Relaxed structures: P21/m Ir4Si5(001) on Pbcn W2C(101)

2 cells of Ir4Si5(001) on 1 of W2C(101), with [100] along [010]; the film is strained by +2.9% and −3.0% in the plane and +0.3% along its normal. The learned potential PET-MAD placed the film on the substrate, for up to three pairs of terminations. DFT then relaxed up to 6 Å on each side of the interface, with the rest of the substrate held and the rest of the film rigid, and the same atoms of each slab alone.

The interface (14 C, 16 Ir, 20 Si and 28 W atoms), relaxed in r2SCAN+rVV10:
78
Lattice="6.063 0 0 0 7.0081 0 0 0 38.4" pbc="T T F"
C 2.151 1.391 7.432
W 0.808 2.894 7.646
C 0.673 4.933 7.583
W 0.758 6.919 7.984
W 3.597 0.171 8.139
W 2.331 4.923 9.042
C 3.792 3.446 9.241
W 5.308 4.829 9.171
C 5.316 6.939 9.372
W 2.308 2.037 9.586
W 5.318 2.058 9.555
W 3.797 6.783 10.802
W 0.769 6.781 10.85
C 0.747 1.851 11.081
C 2.289 5.332 11.091
W 0.733 3.931 11.355
W 3.775 3.883 11.422
W 2.287 1.732 12.54
W 5.318 1.69 12.588
C 3.766 0.271 12.847
C 5.329 3.775 12.847
W 5.318 5.861 13.106
W 2.287 5.818 13.153
W 0.758 3.603 14.313
W 3.784 3.64 14.276
C 2.312 2.162 14.568
C 0.735 5.706 14.58
W 3.792 0.707 14.917
W 0.732 0.784 14.878
W 5.356 5.535 16.085
W 2.262 5.573 16.053
C 3.808 4.137 16.324
C 5.313 0.619 16.386
W 2.315 2.678 16.591
W 5.349 2.719 16.683
W 0.832 0.41 17.748
W 3.792 0.475 17.864
C 0.846 2.522 18.031
C 2.254 5.998 18.146
W 3.728 4.588 18.346
W 0.678 4.578 18.476
W 2.464 2.389 19.299
Si 4.986 2.449 19.399
Si 5.122 6.281 19.514
Si 1.518 0.634 20.621
Si 1.882 4.367 20.649
Ir 3.942 0.779 21.149
Ir 0.376 2.637 21.26
Ir 4.035 4.167 21.259
Ir 0.333 5.844 21.349
Si 2.728 2.493 22.336
Si 2.818 5.992 22.321
Si 5.684 0.747 22.953
Si 5.745 4.21 23.165
Ir 3.478 0.722 23.992
Ir 1.026 2.406 24.009
Ir 3.488 4.245 24.049
Ir 1.04 6.048 24.012
Si 4.813 2.458 24.933
Si 4.836 6.011 24.928
Si 1.712 0.728 25.67
Si 1.712 4.232 25.67
Ir 4.026 0.726 26.826
Ir 0.371 2.476 26.769
Ir 4.026 4.23 26.826
Ir 0.371 5.98 26.769
Si 2.636 2.478 27.392
Si 2.636 5.982 27.392
Si 5.926 0.724 28.427
Si 5.926 4.228 28.427
Si 3.209 0.725 29.147
Si 3.209 4.229 29.147
Ir 1.622 2.478 29.502
Ir 1.622 5.982 29.502
Ir 5.049 0.721 30.572
Ir 5.049 4.225 30.572
Si 3.565 2.472 30.968
Si 3.565 5.976 30.968

The strained slab of P21/m Ir4Si5(001) alone (16 Ir and 20 Si atoms), relaxed in r2SCAN+rVV10:
36
Lattice="6.063 0 0 0 7.0081 0 0 0 25.6" pbc="T T F"
Si 4.89 5.897 7.025
Si 4.609 2.393 7.647
Si 1.784 0.594 8.076
Si 1.785 4.191 8.073
Ir 4.04 0.432 8.685
Ir 4.04 4.353 8.685
Ir 0.562 2.394 8.755
Ir 0.437 5.896 8.789
Si 2.811 2.393 9.791
Si 2.638 5.896 9.925
Si 5.686 0.627 10.572
Si 5.686 4.159 10.573
Ir 3.419 0.712 11.521
Ir 0.97 2.393 11.475
Ir 3.419 4.074 11.522
Ir 0.955 5.897 11.557
Si 4.82 2.392 12.447
Si 4.725 5.897 12.435
Si 1.663 0.641 13.181
Si 1.663 4.145 13.181
Ir 3.977 0.639 14.336
Ir 0.322 2.389 14.28
Ir 3.977 4.143 14.336
Ir 0.322 5.893 14.28
Si 2.587 2.391 14.903
Si 2.587 5.895 14.903
Si 5.878 0.637 15.937
Si 5.878 4.141 15.937
Si 3.161 0.638 16.658
Si 3.161 4.142 16.658
Ir 1.574 2.391 17.013
Ir 1.574 5.895 17.013
Ir 5.001 0.634 18.083
Ir 5.001 4.138 18.083
Si 3.516 2.385 18.479
Si 3.516 5.89 18.479

The interface (14 C, 16 Ir, 20 Si and 28 W atoms), relaxed in r2SCAN+rVV10:
78
Lattice="6.063 0 0 0 7.0081 0 0 0 38.4" pbc="T T F"
C 2.153 1.504 7.572
W 3.8 2.775 7.719
W 0.66 2.984 7.799
C 0.709 5.002 7.793
W 0.856 6.998 8.23
W 3.634 0.186 8.347
W 2.312 4.924 9.216
W 5.313 4.869 9.356
C 3.771 3.426 9.611
C 5.327 6.933 9.591
W 5.353 2.012 9.845
W 2.248 1.967 9.892
W 3.778 6.793 11.046
W 0.76 6.766 11.085
C 2.295 5.332 11.312
C 0.743 1.848 11.377
W 0.746 3.945 11.602
W 3.785 3.887 11.649
W 2.287 1.732 12.789
W 5.318 1.69 12.836
C 3.766 0.271 13.095
C 5.329 3.775 13.095
W 2.287 5.818 13.402
W 5.318 5.861 13.354
W 0.744 3.593 14.546
W 3.778 3.635 14.529
C 0.735 5.691 14.82
C 2.301 2.175 14.864
W 0.746 0.771 15.124
W 3.786 0.71 15.166
W 2.34 5.556 16.205
W 5.327 5.514 16.306
C 5.324 0.561 16.648
C 3.784 4.094 16.612
W 2.312 2.613 16.909
W 5.255 2.656 16.859
W 3.735 0.367 18.077
W 0.799 0.484 18.135
C 2.269 5.982 18.227
C 0.803 2.529 18.293
W 0.777 4.548 18.381
W 3.794 4.536 18.7
Si 5.351 2.544 19.478
Si 5.438 6.236 19.706
Si 2.305 0.983 20.366
Si 2.187 4.447 20.576
Ir 3.621 2.733 21.15
Ir 5.959 4.363 21.119
Ir 0.028 1.008 21.168
Ir 3.603 6.224 21.173
Si 1.361 2.689 22.233
Si 1.287 6.215 22.2
Si 4.395 0.956 22.954
Si 4.383 4.455 23.017
Ir 0.59 0.937 23.928
Ir 3.045 2.692 23.902
Ir 0.589 4.473 23.893
Ir 3.035 6.22 23.885
Si 5.322 2.698 24.837
Si 5.297 6.214 24.838
Si 2.347 0.95 25.563
Si 2.347 4.454 25.563
Ir 0.033 0.952 26.719
Ir 3.688 2.706 26.662
Ir 0.033 4.456 26.719
Ir 3.688 6.21 26.662
Si 1.422 2.704 27.285
Si 1.422 6.208 27.285
Si 4.195 0.954 28.32
Si 4.195 4.458 28.32
Si 0.849 0.953 29.04
Si 0.849 4.457 29.04
Ir 2.436 2.704 29.395
Ir 2.436 6.208 29.395
Ir 5.072 0.957 30.465
Ir 5.072 4.461 30.465
Si 0.493 2.709 30.861
Si 0.493 6.213 30.861

The interface (14 C, 16 Ir, 20 Si and 28 W atoms), relaxed in r2SCAN+rVV10:
78
Lattice="6.063 0 0 0 7.0081 0 0 0 38.4" pbc="T T F"
C 2.151 1.391 7.532
W 0.808 2.894 7.747
C 0.673 4.933 7.684
W 0.758 6.919 8.085
W 3.597 0.171 8.239
W 2.331 4.923 9.142
C 3.792 3.446 9.341
W 5.308 4.829 9.271
C 5.316 6.939 9.472
W 2.308 2.037 9.687
W 5.318 2.058 9.655
W 3.797 6.783 10.902
W 0.769 6.781 10.95
C 0.747 1.851 11.182
C 2.289 5.332 11.191
W 0.733 3.931 11.455
W 3.775 3.883 11.522
W 2.287 1.732 12.64
W 5.318 1.69 12.688
C 3.766 0.271 12.947
C 5.329 3.775 12.947
W 5.318 5.861 13.206
W 2.287 5.818 13.254
W 0.76 3.579 14.419
W 3.755 3.638 14.364
C 2.292 2.168 14.715
C 0.744 5.689 14.68
W 3.807 0.746 15.032
W 0.744 0.771 14.986
W 2.284 5.592 16.133
W 5.35 5.533 16.166
C 3.79 4.096 16.374
C 5.331 0.601 16.507
W 5.4 2.706 16.673
W 2.333 2.613 16.801
W 3.689 0.411 17.84
W 0.832 0.468 17.894
C 0.603 2.542 18.294
W 0.707 4.669 18.307
W 3.755 4.653 18.342
C 2.251 6.029 18.321
W 2.163 2.532 19.636
Ir 5.388 6.165 20.162
Si 4.043 1.089 20.348
Ir 5.323 3.142 20.263
Si 3.366 4.614 20.692
Si 0.697 1.033 20.968
Si 0.829 4.624 21.377
Si 4.114 6.44 22.226
Si 4.124 2.956 22.305
Ir 2.711 1.217 22.523
Ir 0.319 2.787 22.921
Ir 2.7 4.74 22.896
Ir 0.301 6.548 22.892
Si 4.96 1.161 24.002
Si 5.104 4.683 23.993
Si 1.906 2.924 24.722
Si 1.902 6.448 24.718
Ir 3.245 1.179 25.608
Ir 5.69 2.924 25.65
Ir 3.245 4.683 25.608
Ir 5.69 6.428 25.65
Si 0.984 1.175 26.555
Si 0.984 4.679 26.555
Si 3.919 2.929 27.304
Si 3.919 6.433 27.304
Ir 2.58 1.175 28.347
Ir 2.58 4.679 28.347
Ir 0.203 2.929 28.427
Ir 0.203 6.433 28.427
Si 4.888 1.177 28.974
Si 4.888 4.681 28.974
Si 2.009 2.925 30.133
Si 2.009 6.429 30.133
Ir 3.789 1.173 30.92
Si 5.408 2.926 30.853
Ir 3.789 4.677 30.92
Si 5.408 6.43 30.853

The strained slab of P21/m Ir4Si5(001) alone (16 Ir and 20 Si atoms), relaxed in r2SCAN+rVV10:
36
Lattice="6.063 0 0 0 7.0081 0 0 0 24" pbc="T T F"
Ir 5.232 2.886 6.707
Ir 5.231 6.49 6.708
Si 3.582 1.185 6.799
Si 3.74 4.688 6.816
Si 0.862 1.184 7.453
Si 0.701 4.688 7.628
Si 4.053 2.926 8.648
Si 4.053 6.45 8.649
Ir 2.657 4.688 9.105
Ir 2.654 1.184 9.167
Ir 0.276 2.843 9.318
Ir 0.277 6.534 9.318
Si 5.03 4.688 10.334
Si 4.935 1.184 10.361
Si 1.873 2.943 11.09
Si 1.873 6.437 11.091
Ir 3.218 1.187 11.996
Ir 5.662 2.932 12.038
Ir 3.218 4.691 11.996
Ir 5.662 6.436 12.038
Si 0.957 1.183 12.943
Si 0.957 4.687 12.943
Si 3.891 2.937 13.692
Si 3.891 6.441 13.692
Ir 2.552 1.183 14.735
Ir 2.552 4.687 14.735
Ir 0.175 2.937 14.815
Ir 0.175 6.441 14.815
Si 4.86 1.184 15.362
Si 4.86 4.688 15.362
Si 1.981 2.933 16.521
Si 1.981 6.437 16.521
Si 5.38 2.933 17.241
Si 5.38 6.438 17.241
Ir 3.761 1.181 17.308
Ir 3.761 4.685 17.308
